Relaxed structures from a DFT study of gaseous VH3; name: vanadium trihydride

They can include metastable forms and fragments. An ion may have rearranged or come apart. Learned potentials proposed many of the starting structures.

The neutral form of VH3 (3 H and 1 V atoms, triplet), relaxed in ωB97X-D3(BJ):
4
pbc="F F F"
V 0.001 0 -0.002
H 0.376 -1.627 0.089
H -1.52 0.481 -0.506
H 1.144 1.146 0.419

The cation of VH3 (3 H and 1 V atoms, charge +1, quartet), relaxed in ωB97X-D3(BJ):
4
pbc="F F F"
V -0.071 -0.662 -0.866
H 1.029 -1.133 0.239
H -0.744 1.034 0.072
H -0.213 0.76 0.554

The anion of VH3 (3 H and 1 V atoms, charge -1, quartet), relaxed in ωB97X-D3(BJ):
4
pbc="F F F"
V 0.074 0.005 -0.224
H 0.372 -1.737 0.168
H -1.648 0.515 -0.452
H 1.202 1.218 0.508
